Relaxed structures: P21/m MoTe2(001) on R-3m RbDyS2(0001)

4 cells of MoTe2(001) on 6 of RbDyS2(0001), with [1-10] along [1-100]; the film is strained by +0.1% and −4.2% in the plane and +3.5% along its normal. The learned potential PET-MAD placed the film on the substrate, for up to three pairs of terminations. DFT then relaxed up to 6 Å on each side of the interface, with the rest of the substrate held and the rest of the film rigid, and the same atoms of each slab alone.

The interface (18 Dy, 16 Mo, 18 Rb, 36 S and 32 Te atoms), relaxed in r2SCAN+rVV10:
120
Lattice="-6.0619 -3.4999 0 6.0619 -10.4996 0 0 0 50.4" pbc="T T F"
Rb 1.995 -10.515 6.856
Rb -0.026 -7.015 6.856
Rb -2.046 -3.515 6.856
S 0.002 -11.662 8.93
S 4.03 -11.67 8.905
S -2.018 -8.162 8.93
S 2.01 -8.171 8.905
S -4.039 -4.662 8.93
S -0.011 -4.671 8.905
Dy 1.998 -12.844 10.408
Dy -0.023 -9.344 10.408
Dy 4.052 -9.327 10.367
Dy -2.044 -5.844 10.408
Dy 2.032 -5.827 10.367
Dy 0.011 -2.328 10.367
S 2.032 -10.49 11.875
S 6.045 -10.506 11.874
S 0.011 -6.99 11.875
S 4.024 -7.006 11.874
S -2.01 -3.49 11.875
S 2.004 -3.507 11.874
Rb 0 -11.666 14.185
Rb -2.021 -8.166 14.185
Rb 2.021 -8.166 14.185
Rb -4.041 -4.666 14.185
Rb 0 -4.667 14.185
Rb -2.021 -1.167 14.185
S 0 -9.333 16.518
S 4.041 -9.333 16.518
S -2.021 -5.833 16.518
S 2.021 -5.833 16.518
S -4.041 -2.333 16.518
S 0 -2.333 16.518
Dy 2.021 -10.5 17.989
Dy 0 -7 17.989
Dy 4.041 -7 17.989
Dy -2.021 -3.5 17.989
Dy 2.021 -3.5 17.989
Dy 0 0 17.989
S 0 -11.666 19.461
S -2.021 -8.166 19.461
S 2.021 -8.166 19.461
S -4.041 -4.666 19.461
S 0 -4.667 19.461
S -2.021 -1.167 19.461
Rb 0 -9.333 21.794
Rb 4.041 -9.333 21.794
Rb -2.021 -5.833 21.794
Rb 2.021 -5.833 21.794
Rb -4.041 -2.333 21.794
Rb 0 -2.333 21.794
S 0.009 -13.989 24.104
S -2.01 -10.497 24.11
S 2.006 -10.504 24.102
S -4.027 -6.998 24.101
S -0.009 -7.014 24.099
S -2.033 -3.506 24.095
Dy -0.016 -11.672 25.623
Dy 4.053 -11.657 25.572
Dy -2.034 -8.185 25.617
Dy 2.033 -8.161 25.585
Dy -4.059 -4.677 25.603
Dy 0.016 -4.664 25.565
S 2.028 -12.824 27.035
S 4.035 -9.34 27.028
S -2.01 -5.837 27.023
S 2.009 -5.837 27.028
S -0.007 -2.341 27.013
S 0.014 -9.325 27.059
Rb -2.03 -3.532 29.114
Rb 2.062 -10.488 29.216
Rb 0.001 -6.969 29.207
Te -0.39 -11.209 32.275
Te 2.662 -5.951 32.265
Te -0.354 -4.212 32.292
Te -3.422 -2.444 32.303
Te -3.38 -5.902 32.829
Te -0.361 -0.661 32.84
Te 2.672 -9.407 32.856
Te -0.35 -7.666 32.865
Mo 3.878 -7.335 34.242
Mo -2.165 -3.841 34.248
Mo 0.831 -12.584 34.254
Mo 0.869 -5.599 34.251
Mo -2.639 -8.05 34.445
Mo 3.429 -11.559 34.462
Mo 0.406 -9.821 34.455
Mo 0.418 -2.808 34.45
Te -1.419 -5.989 35.849
Te -4.446 -4.241 35.848
Te 4.632 -9.486 35.854
Te 1.613 -7.745 35.856
Te 1.622 -11.21 36.436
Te -1.407 -9.444 36.419
Te 1.631 -4.2 36.429
Te -1.392 -2.448 36.425
Te 3.046 -8.745 39.508
Te 0.015 -6.995 39.508
Te -3.016 -5.245 39.508
Te -6.047 -3.495 39.508
Te 0.008 -10.519 40.053
Te 3.039 -5.269 40.053
Te 0.008 -3.519 40.053
Te -3.023 -1.769 40.053
Mo 4.872 -9.088 41.486
Mo 1.841 -7.338 41.486
Mo -1.19 -5.588 41.486
Mo -4.221 -3.838 41.486
Mo 2.259 -10.129 41.686
Mo -0.772 -8.379 41.686
Mo -3.803 -6.629 41.686
Mo -0.772 -1.379 41.686
Te 1.063 -12.199 43.135
Te -1.968 -10.449 43.135
Te 1.063 -5.199 43.135
Te -1.968 -3.449 43.135
Te 4.084 -10.467 43.662
Te 1.053 -8.717 43.662
Te -1.978 -6.967 43.662
Te -5.009 -5.217 43.662

The strained slab of P21/m MoTe2(001) alone (16 Mo and 32 Te atoms), relaxed in r2SCAN+rVV10:
48
Lattice="-6.0619 -3.4999 0 6.0619 -10.4996 0 0 0 25.6" pbc="T T F"
Te -0.395 -11.252 7.108
Te 2.637 -5.996 7.099
Te -0.396 -4.251 7.106
Te -3.423 -2.496 7.097
Te 2.652 -9.459 7.664
Te -0.375 -7.712 7.667
Te -3.408 -5.959 7.664
Te -0.374 -0.714 7.667
Mo 0.84 -12.647 9.069
Mo 3.857 -7.387 9.068
Mo 0.837 -5.645 9.068
Mo -2.205 -3.887 9.066
Mo 3.416 -11.601 9.277
Mo 0.389 -9.856 9.281
Mo -2.644 -8.103 9.278
Mo 0.393 -2.859 9.28
Te 4.627 -9.532 10.666
Te 1.595 -7.786 10.673
Te -1.435 -6.032 10.666
Te -4.464 -4.287 10.673
Te 1.608 -11.256 11.248
Te -1.422 -9.505 11.246
Te 1.609 -4.258 11.249
Te -1.42 -2.503 11.243
Te 2.904 -9.014 14.314
Te -0.127 -7.263 14.314
Te -3.158 -5.514 14.314
Te -0.127 -0.264 14.314
Te -0.134 -10.788 14.858
Te 2.897 -5.538 14.858
Te -0.134 -3.788 14.858
Te -3.164 -2.038 14.858
Mo 4.73 -9.357 16.291
Mo 1.699 -7.607 16.291
Mo -1.332 -5.857 16.291
Mo -4.363 -4.107 16.291
Mo 2.117 -10.398 16.491
Mo -0.914 -8.648 16.491
Mo -3.945 -6.898 16.491
Mo -0.914 -1.649 16.491
Te 0.921 -12.468 17.94
Te 3.952 -7.218 17.94
Te 0.921 -5.468 17.94
Te -2.11 -3.718 17.94
Te 3.942 -10.736 18.467
Te 0.911 -8.986 18.467
Te -2.12 -7.236 18.467
Te 0.911 -1.986 18.467

The interface (18 Dy, 16 Mo, 18 Rb, 36 S and 32 Te atoms), relaxed in r2SCAN+rVV10:
120
Lattice="-6.0619 -3.4999 0 6.0619 -10.4996 0 0 0 50.4" pbc="T T F"
Rb 1.995 -10.515 6.839
Rb -0.026 -7.015 6.839
Rb -2.046 -3.515 6.839
S 0.002 -11.662 8.913
S 4.03 -11.67 8.889
S -2.018 -8.162 8.913
S 2.01 -8.171 8.889
S -4.039 -4.662 8.913
S -0.011 -4.671 8.889
Dy 4.052 -9.327 10.35
Dy 2.032 -5.827 10.35
Dy 0.011 -2.328 10.35
Dy 1.998 -12.844 10.392
Dy -0.023 -9.344 10.392
Dy -2.044 -5.844 10.392
S 2.032 -10.49 11.858
S 6.045 -10.506 11.857
S 0.011 -6.99 11.858
S 4.024 -7.006 11.857
S -2.01 -3.49 11.858
S 2.004 -3.507 11.857
Rb 0 -11.666 14.168
Rb -2.021 -8.166 14.168
Rb 2.021 -8.166 14.168
Rb -4.041 -4.666 14.168
Rb 0 -4.667 14.168
Rb -2.021 -1.167 14.168
S 0 -9.333 16.501
S 4.041 -9.333 16.501
S -2.021 -5.833 16.501
S 2.021 -5.833 16.501
S -4.041 -2.333 16.501
S 0 -2.333 16.501
Dy 2.021 -10.5 17.972
Dy 0 -7 17.972
Dy 4.041 -7 17.972
Dy -2.021 -3.5 17.972
Dy 2.021 -3.5 17.972
Dy 0 0 17.972
S 0 -11.666 19.444
S -2.021 -8.166 19.444
S 2.021 -8.166 19.444
S -4.041 -4.666 19.444
S 0 -4.667 19.444
S -2.021 -1.167 19.444
Rb 0 -9.333 21.777
Rb 4.041 -9.333 21.777
Rb -2.021 -5.833 21.777
Rb 2.021 -5.833 21.777
Rb -4.041 -2.333 21.777
Rb 0 -2.333 21.777
S -2.013 -10.487 24.077
S 2.011 -10.505 24.066
S -4.036 -6.997 24.089
S -0.02 -7.004 24.078
S -6.047 -3.5 24.076
S -2.033 -3.516 24.078
Dy 2.03 -8.155 25.544
Dy -2.004 -1.166 25.544
Dy -0.013 -11.675 25.577
Dy -2.043 -8.176 25.601
Dy -4.059 -4.683 25.601
Dy 0.009 -4.662 25.569
S 0.009 -9.327 27.008
S 4.04 -9.335 26.973
S -2.014 -5.83 27.036
S 2.007 -5.847 27.01
S -4.031 -2.329 27.006
S -0.019 -2.339 27.011
Rb 2.06 -10.48 29.089
Rb -0.002 -7.02 29.192
Rb -2.039 -3.492 29.197
Te 3.526 -11.469 32.281
Te 0.463 -9.707 32.283
Te -2.562 -7.967 32.251
Te 0.488 -2.714 32.261
Te 0.465 -13.258 32.821
Te 3.484 -8.016 32.816
Te 0.451 -6.258 32.843
Te -2.571 -4.513 32.842
Mo 2.284 -10.082 34.235
Mo -0.774 -8.318 34.236
Mo -3.774 -6.585 34.229
Mo -0.738 -1.331 34.236
Mo -0.304 -11.112 34.438
Mo 2.728 -5.864 34.429
Mo -0.296 -4.102 34.441
Mo -3.336 -2.355 34.442
Te 4.553 -9.676 35.839
Te 1.518 -7.926 35.837
Te -1.51 -6.172 35.847
Te -4.534 -4.428 35.841
Te 1.497 -11.471 36.413
Te -1.536 -9.725 36.409
Te 1.507 -4.475 36.408
Te -1.526 -2.716 36.413
Te 2.92 -9.006 39.471
Te -0.11 -7.256 39.471
Te -3.142 -5.506 39.471
Te -0.111 -0.256 39.471
Te -0.103 -10.736 40.011
Te 2.928 -5.487 40.011
Te -0.103 -3.737 40.011
Te -3.134 -1.987 40.011
Mo 4.127 -10.419 41.449
Mo 1.096 -8.669 41.449
Mo -1.935 -6.919 41.449
Mo -4.966 -5.169 41.449
Mo 0.682 -12.878 41.646
Mo 3.713 -7.628 41.646
Mo 0.682 -5.878 41.646
Mo -2.349 -4.128 41.646
Te 1.88 -10.807 43.098
Te -1.151 -9.057 43.098
Te 1.88 -3.808 43.098
Te -1.151 -2.058 43.098
Te 4.919 -9.037 43.622
Te 1.888 -7.287 43.622
Te -1.143 -5.537 43.622
Te -4.174 -3.787 43.622

The strained slab of P21/m MoTe2(001) alone (16 Mo and 32 Te atoms), relaxed in r2SCAN+rVV10:
48
Lattice="-6.0619 -3.4999 0 6.0619 -10.4996 0 0 0 25.6" pbc="T T F"
Te 3.496 -11.502 7.103
Te 0.464 -9.752 7.103
Te -2.566 -8.003 7.101
Te 0.466 -2.753 7.103
Te 0.445 -13.296 7.664
Te 3.476 -8.044 7.666
Te 0.444 -6.295 7.664
Te -2.585 -4.545 7.666
Mo 2.267 -10.111 9.07
Mo -0.765 -8.362 9.069
Mo -3.793 -6.613 9.07
Mo -0.764 -1.363 9.069
Mo -0.315 -11.151 9.275
Mo 2.708 -5.897 9.275
Mo -0.318 -4.15 9.276
Mo -3.352 -2.398 9.275
Te 4.537 -9.716 10.672
Te 1.503 -7.965 10.671
Te -1.526 -6.216 10.671
Te -4.558 -4.466 10.671
Te 1.484 -11.512 11.248
Te -1.549 -9.764 11.243
Te 1.483 -4.511 11.248
Te -1.549 -2.763 11.245
Te 2.774 -9.271 14.322
Te -0.257 -7.521 14.322
Te -3.288 -5.771 14.322
Te -0.257 -0.521 14.322
Te -0.249 -11.001 14.863
Te 2.781 -5.751 14.863
Te -0.25 -4.001 14.863
Te -3.28 -2.251 14.863
Mo 3.98 -10.684 16.3
Mo 0.949 -8.934 16.3
Mo -2.082 -7.184 16.3
Mo 0.949 -1.934 16.3
Mo 0.535 -13.143 16.497
Mo 3.566 -7.893 16.497
Mo 0.535 -6.143 16.497
Mo -2.496 -4.393 16.497
Te 1.734 -11.072 17.95
Te -1.297 -9.322 17.95
Te 1.734 -4.072 17.95
Te -1.297 -2.322 17.95
Te 4.772 -9.302 18.473
Te 1.741 -7.552 18.473
Te -1.29 -5.802 18.473
Te -4.321 -4.052 18.473
